Relaxed crystal structures

GeTaO4 (Cmcm), relaxed in r2SCAN:
{"group": "Cmcm", "cell": {"a": 3.824, "b": 11.884, "c": 6.417}, "sites": [["Ge", "4c", 0, 0.2099, 0.25], ["Ta", "4c", 0, 0.9471, 0.25], ["O", "4c", 0, 0.4434, 0.25], ["O", "4c", 0, 0.7645, 0.25], ["O", "8f", 0, 0.0916, 0.0643]]}

GeTaO4 (C2/c), relaxed in r2SCAN:
{"group": "C2/c", "cell": {"a": 21.723, "b": 4.772, "c": 5.447, "beta": 98.2}, "sites": [["Ge", "4e", 0, 0.6933, 0.25], ["Ge", "4c", 0.25, 0.25, 0], ["Ta", "8f", 0.1315, 0.252, 0.2555], ["O", "8f", 0.2191, 0.9303, 0.7702], ["O", "8f", 0.1723, 0.4259, 0.9531], ["O", "8f", 0.1088, 0.9458, 1.0182], ["O", "8f", 0.0545, 0.425, 0.1278]]}

GeTaO4 (Cmcm), relaxed in r2SCAN:
{"group": "Cmcm", "cell": {"a": 8.609, "b": 10.48, "c": 7.667}, "sites": [["Ta", "8e", 0.1988, 0, 0], ["Ge", "8f", 0, 0.2764, 0.092], ["O", "8f", 0, 0.125, -0.0108], ["O", "16h", 0.3401, 0.1374, -0.0147], ["O", "8g", 0.177, 1.0177, 0.25]]}

GeTaO4 (C2/m), relaxed in r2SCAN:
{"group": "C2/m", "cell": {"a": 14.459, "b": 6.72, "c": 7.693, "beta": 105.3}, "sites": [["Ge", "4i", 0.1472, 0, 0.3555], ["Ge", "4i", 0.1489, 0, 0.0398], ["Ta", "4i", 0.4014, 0, 0.573], ["Ta", "4i", 0.4038, 0, 0.0792], ["O", "4i", 0.2679, 0, 0.4913], ["O", "4i", 0.2696, 0, 0.0246], ["O", "4i", 0.4393, 0, 0.8446], ["O", "4i", 0.4415, 0, 0.3462], ["O", "8j", 0.0946, 0.2112, 0.9267], ["O", "8j", 0.0957, 0.2129, 0.4164]]}

GeTaO4 (Cc), relaxed in r2SCAN:
{"group": "Cc", "cell": {"a": 21.759, "b": 4.775, "c": 5.465, "beta": 97.75}, "sites": [["Ge", "4a", 0.002, 0.1983, 0.02], ["Ge", "4a", 0.2479, 0.2367, 0.2278], ["Ta", "4a", 0.1299, 0.2511, 0.4799], ["Ta", "4a", 0.3665, 0.2558, 0.9677], ["O", "4a", 0.0517, 0.0732, 0.3442], ["O", "4a", 0.1051, 0.4473, 0.7382], ["O", "4a", 0.1686, 0.073, 0.1704], ["O", "4a", 0.2148, 0.4258, 0.4854], ["O", "4a", 0.2767, 0.0689, 0.949], ["O", "4a", 0.3234, 0.4271, 0.2619], ["O", "4a", 0.3868, 0.0504, 0.7027], ["O", "4a", 0.4417, 0.4306, 0.0714]]}

GeTaO4 (Pmmn), relaxed in r2SCAN:
{"group": "Pmmn", "origin": 2, "cell": {"a": 7.678, "b": 6.478, "c": 6.378}, "sites": [["Ta", "4f", -0.0041, 0.25, 0.8899], ["Ge", "4f", 0.0913, 0.25, 0.3573], ["O", "8g", 0.0206, 0.0645, 0.1685], ["O", "4f", -0.0331, 0.25, 0.5809], ["O", "2a", 0.25, 0.25, 0.8745], ["O", "2b", 0.75, 0.25, 0.9359]]}

GeTaO4 (P21/m), relaxed in r2SCAN:
{"group": "P2_1/m", "cell": {"a": 7.64, "b": 6.407, "c": 6.542, "beta": 111.14}, "sites": [["Ta", "2e", 0.9819, 0.25, 0.893], ["Ta", "2e", 0.4743, 0.25, 0.8942], ["Ge", "2e", 0.0807, 0.25, 0.3997], ["Ge", "2e", 0.6081, 0.25, 0.4004], ["O", "2e", 0.9251, 0.25, 0.5444], ["O", "2e", 0.3114, 0.25, 0.5689], ["O", "4f", 0.0315, 0.0631, 0.1824], ["O", "4f", 0.5815, 0.0633, 0.1735], ["O", "2e", 0.7126, 0.25, 0.8606], ["O", "2e", 0.2367, 0.25, 0.9573]]}

GeTaO4 (Cmcm), relaxed in r2SCAN:
{"group": "Cmcm", "cell": {"a": 7.678, "b": 12.841, "c": 6.47}, "sites": [["Ta", "8g", 0.2496, 0.9443, 0.25], ["Ge", "8g", 0.1612, 0.175, 0.25], ["O", "16h", 0.2465, 0.0853, 0.0647], ["O", "8g", 0.2722, 0.2913, 0.25], ["O", "4c", 0, 0.9604, 0.25], ["O", "4c", 0, 0.4485, 0.25]]}

GeTaO4 (Imma), relaxed in r2SCAN:
{"group": "Imma", "cell": {"a": 7.681, "b": 8.623, "c": 10.494}, "sites": [["Ge", "8i", 0.1599, 0.25, 0.0304], ["Ta", "8g", 0.25, 0.5514, 0.25], ["O", "8h", 0, 0.0718, 0.7497], ["O", "8i", 0.2488, 0.25, 0.8745], ["O", "16j", 0.2451, 0.0904, 0.1122]]}

GeTaO4 (Pnna), relaxed in r2SCAN:
{"group": "Pnna", "cell": {"a": 5.537, "b": 21.507, "c": 4.694}, "sites": [["Ge", "4c", 0.25, 0, 0.3025], ["Ge", "4d", 0.1742, 0.25, 0.25], ["Ta", "8e", 0.8363, 0.132, 0.2476], ["O", "8e", 0.3873, 0.2156, 0.9774], ["O", "8e", 0.1414, 0.1749, 0.4471], ["O", "8e", 0.0788, 0.1055, 0.9675], ["O", "8e", 0.9038, 0.0556, 0.4335]]}

GeTaO4 (P212121), relaxed in r2SCAN:
{"group": "P2_12_12_1", "cell": {"a": 6.999, "b": 5.661, "c": 18.203}, "sites": [["Ta", "4a", 0.8038, -0.0313, 0.2095], ["Ta", "4a", 0.5004, 0.4888, 0.1159], ["Ge", "4a", 0.2074, -0.0154, 0.0654], ["Ge", "4a", 0.9595, 0.3822, 0.1352], ["O", "4a", 1.002, 0.2929, 0.2382], ["O", "4a", 0.7069, 0.2642, 0.1565], ["O", "4a", 0.6811, 0.7351, 0.1587], ["O", "4a", 0.3253, 0.7239, 0.0827], ["O", "4a", 0.3551, 0.2226, 0.086], ["O", "4a", 0.0029, 0.0357, 0.1192], ["O", "4a", 0.3623, 0.4965, 0.2124], ["O", "4a", 0.6474, 0.5014, 0.0264]]}

GeTaO4 (Fmm2), relaxed in r2SCAN:
{"group": "Fmm2", "cell": {"a": 7.685, "b": 13.331, "c": 11.702}, "sites": [["Ge", "16e", 0.1598, 0.1281, 0], ["Ta", "8b", 0.25, 0.25, 0.2228], ["Ta", "8d", 0.2469, 0, 0.2799], ["O", "4a", 0, 0, 0.3036], ["O", "4a", 0, 0, 0.7741], ["O", "8b", 0.25, 0.25, 0.0438], ["O", "8c", 0, 0.2447, 0.7142], ["O", "8d", 0.2263, 0, 0.9593], ["O", "16e", 0.2237, 0.103, 0.1524], ["O", "16e", 0.2401, 0.1476, 0.8511]]}
